Relaxed surfaces of Cr7AlO12 (R-3)

Miller indices refer to the conventional cell with roughly a = 4.9 Å, c = 54.4 Å. A slab's termination, or an adsorbate's site, needn't be the most stable one. Unless it was free, the lattice is the bulk crystal's, which may come from another functional.

A (01-18) slab (6 Al, 42 Cr and 72 O atoms), relaxed in r2SCAN+U:
120
Lattice="4.9348 0 0 0 21.4177 0 0 0 23.8366" pbc="T T F"
O 3.254 5.727 7.235
O 4.164 8.437 7.212
O 3.239 11.141 7.189
O 4.159 13.843 7.17
O 3.235 16.555 7.178
O 4.154 19.257 7.244
O 4.215 3.017 7.301
O 3.3 0.495 7.396
Cr 2.574 9.37 7.641
Cr 4.83 12.07 7.618
Cr 2.568 14.774 7.605
Cr 4.823 17.478 7.639
Cr 2.594 3.958 7.696
Cr 4.84 6.669 7.663
Cr 2.567 20.168 7.703
Al 4.81 1.326 7.824
O 0.973 5.092 8.247
O 1.519 7.791 8.223
O 0.952 10.488 8.201
O 1.514 13.186 8.182
O 0.949 15.884 8.18
O 1.495 18.584 8.227
O 1.492 2.376 8.32
O 0.956 21.312 8.269
Cr 0.022 8.927 8.949
Cr 2.446 11.623 8.928
Cr 0.016 14.318 8.91
Cr 2.44 17.013 8.923
Cr 0.023 3.567 9.028
Cr 2.456 6.234 8.971
Cr 0.005 19.707 8.992
Al 2.45 0.968 9.058
O 4.187 7.1 9.422
O 3.225 9.796 9.4
O 4.176 12.49 9.378
O 3.221 15.183 9.365
O 4.171 17.876 9.405
O 4.12 1.747 9.504
O 3.228 4.422 9.452
O 3.167 20.535 9.498
O 1.745 0.848 10.787
O 1.714 6.227 10.826
O 0.761 8.915 10.803
O 1.704 11.604 10.781
O 0.754 14.292 10.76
O 1.689 16.989 10.76
O 0.772 3.542 10.86
O 0.796 19.681 10.859
Cr 0.014 7.097 11.239
Cr 2.46 9.786 11.215
Cr 0.003 12.474 11.193
Cr 2.45 15.167 11.172
Cr 0.005 17.864 11.211
Al 2.455 20.447 11.212
Cr 0.007 1.716 11.273
Cr 2.469 4.411 11.268
O 3.968 0.121 11.942
O 3.424 8.227 11.928
O 3.979 10.916 11.909
O 3.413 13.604 11.881
O 3.968 16.293 11.863
O 3.435 19.023 11.895
O 3.434 2.851 11.974
O 3.989 5.539 11.956
Cr 2.463 1.28 12.626
Cr 2.464 6.67 12.644
Cr 0.008 9.357 12.621
Cr 2.454 12.047 12.598
Cr 4.933 14.732 12.569
Cr 2.46 17.428 12.564
Al 0.012 20.114 12.625
Cr 0.018 3.977 12.665
O 1.706 10.228 13.033
O 0.754 12.917 13.011
O 1.696 15.602 12.977
O 0.722 18.296 13.05
O 1.671 20.88 12.978
O 0.779 2.155 13.077
O 1.714 4.852 13.077
O 0.763 7.54 13.055
O 3.282 17.396 14.333
O 4.236 20.027 14.338
O 3.231 1.268 14.432
O 4.177 9.347 14.437
O 3.215 12.044 14.415
O 4.174 14.722 14.385
O 4.181 3.961 14.472
O 3.226 6.654 14.459
Cr 2.444 15.577 14.809
Al 0.018 18.176 14.779
Cr 2.462 20.855 14.845
Cr 0.027 2.131 14.914
Cr 2.451 4.826 14.927
Cr 0.021 7.52 14.909
Cr 2.446 10.217 14.888
Cr 0.011 12.91 14.866
O 0.975 16.768 15.517
O 0.973 0.56 15.61
O 1.516 8.656 15.636
O 0.948 11.353 15.614
O 1.494 14.051 15.59
O 1.511 19.249 15.568
O 1.519 3.259 15.656
O 0.953 5.958 15.654
Al 2.592 17.818 16.013
Cr 4.809 15.185 16.141
Cr 4.836 20.393 16.134
Cr 2.58 1.666 16.198
Cr 4.834 4.37 16.232
Cr 2.572 7.073 16.219
Cr 4.829 9.773 16.196
Cr 2.562 12.475 16.174
O 4.102 18.649 16.441
O 3.188 16.127 16.536
O 4.163 8.003 16.648
O 3.238 10.706 16.625
O 4.148 13.417 16.602
O 3.248 21.305 16.593
O 4.167 2.589 16.659
O 3.243 5.301 16.667

A (0 1 -1 11) slab (8 Al, 56 Cr and 96 O atoms), relaxed in r2SCAN+U:
160
Lattice="4.9348 0 0 2.4674 23.9665 0 0 0 28.9082" pbc="T T F"
O 4.087 3.6 7.173
O 3.193 6.229 7.599
Cr 2.561 4.389 7.691
O 4.157 8.836 8.009
O 1.589 2.705 8.097
Cr 4.811 6.987 8.168
O 3.225 11.483 8.403
O 0.897 5.36 8.5
Cr 2.558 9.648 8.569
Cr 4.935 3.589 8.809
O 4.157 14.146 8.795
O 1.504 8.015 8.921
Cr 4.821 12.313 8.961
Al 2.467 1.839 9.25
O 3.237 16.818 9.216
O 4.169 1.735 9.261
O 5.873 10.68 9.308
Cr 2.413 6.33 9.373
Cr 2.566 14.984 9.36
O 3.199 4.423 9.55
O 1.51 13.344 9.695
O 4.165 19.476 9.682
Cr 4.94 9.01 9.791
Cr 4.829 17.649 9.798
O 4.153 7.145 9.978
O 5.883 16.005 10.106
Cr 2.436 11.676 10.189
O 3.311 22.091 10.236
Cr 2.581 20.298 10.267
O 1.776 0.657 10.384
O 3.208 9.813 10.377
Cr 4.95 14.335 10.583
O 6.442 18.662 10.554
O 0.826 3.284 10.778
O 4.174 12.471 10.769
Al 4.837 22.79 10.794
Cr 4.926 1.487 10.983
Cr 2.444 16.996 11.004
O 5.904 21.332 11.009
O 1.699 6.039 11.231
O 3.216 15.128 11.166
Cr 2.466 4.212 11.349
O 6.385 23.77 11.445
Cr 4.948 19.637 11.478
O 5.686 8.714 11.627
O 4.18 17.777 11.609
Cr 4.935 6.849 11.748
O 3.424 2.512 11.809
Al 2.446 22.281 11.947
O 1.696 11.375 12.026
O 3.175 20.398 12.102
O 3.991 5.186 12.21
Cr 2.449 9.506 12.157
Cr 2.469 0.904 12.355
O 5.689 14.032 12.413
O 4.1 23.024 12.475
O 3.415 7.858 12.622
Cr 4.933 12.161 12.555
Cr 4.963 3.539 12.668
O 6.629 16.698 12.827
O 0.767 1.673 12.853
Cr 2.45 14.825 12.941
O 3.971 10.522 13.024
Cr 2.467 6.206 13.086
O 1.72 4.332 13.222
O 5.734 19.339 13.319
O 3.408 13.183 13.411
Cr 4.942 17.488 13.392
Cr 4.929 8.863 13.488
O 0.755 7.001 13.622
O 6.676 21.908 13.632
O 3.968 15.843 13.804
Al 2.456 20.044 13.782
Cr 2.455 11.522 13.888
O 1.707 9.666 14.027
O 3.231 0.595 14.102
O 3.435 18.533 14.245
Cr 4.936 22.698 14.243
Cr 4.919 14.177 14.263
O 5.671 12.325 14.436
O 4.197 3.257 14.471
Cr 4.95 1.405 14.644
Cr 2.466 16.851 14.664
O 3.967 21.016 14.662
O 1.703 14.987 14.805
O 3.227 5.917 14.88
Cr 2.479 4.061 15.02
Al 4.946 19.505 15.125
O 3.433 23.706 15.103
O 4.179 8.581 15.286
O 5.661 17.64 15.276
Cr 4.94 6.72 15.42
O 1.526 2.399 15.496
Cr 2.459 22.061 15.515
O 6.602 20.209 15.588
O 3.213 11.251 15.686
Cr 2.467 9.376 15.822
O 0.963 5.06 15.883
Cr 2.484 0.757 15.966
O 4.167 13.909 16.054
O 5.708 22.85 16.08
Cr 4.906 12.043 16.239
O 1.519 7.724 16.285
Cr 4.936 3.421 16.353
O 3.302 16.524 16.432
O 4.179 1.55 16.494
Cr 2.464 14.678 16.552
O 5.878 10.397 16.698
Cr 2.485 6.076 16.75
O 4.227 19.15 16.805
O 3.238 4.207 16.881
Al 4.956 17.267 16.96
O 1.51 13.07 17.098
Cr 4.934 8.733 17.16
O 4.182 6.869 17.281
O 3.222 21.771 17.298
Cr 2.454 19.911 17.429
O 5.951 15.778 17.462
Cr 2.468 11.371 17.559
O 1.718 0.454 17.741
O 3.235 9.544 17.677
Cr 4.943 14.095 17.924
O 6.433 18.217 17.898
Cr 4.957 22.553 17.903
O 0.76 3.112 18.138
O 4.109 12.298 18.129
Al 2.565 16.758 18.113
Cr 4.919 1.247 18.325
O 5.895 20.886 18.353
O 1.725 5.769 18.531
O 3.158 14.925 18.523
Cr 4.821 19.25 18.64
Cr 2.498 3.907 18.718
O 4.091 17.458 18.671
O 6.453 23.544 18.801
O 5.715 8.437 18.93
Cr 4.929 6.572 19.116
Cr 2.573 21.9 19.109
O 3.424 2.238 19.213
O 3.237 20.073 19.225
O 1.735 11.158 19.358
Cr 2.368 0.598 19.548
Cr 2.521 9.252 19.534
O 3.996 4.902 19.599
O 5.699 13.847 19.647
Al 2.466 13.745 19.659
O 4.164 22.731 19.691
Cr 5.048 3.269 19.947
O 3.43 7.567 19.987
O 0.778 1.436 20.112
Cr 4.933 11.993 20.098
Cr 2.376 5.934 20.339
O 4.037 10.222 20.408
O 1.709 4.099 20.505
Cr 5.058 8.595 20.74
O 3.345 12.877 20.811
O 0.777 6.746 20.899
Cr 2.373 11.194 21.216
O 1.741 9.353 21.308
O 5.781 11.981 21.734
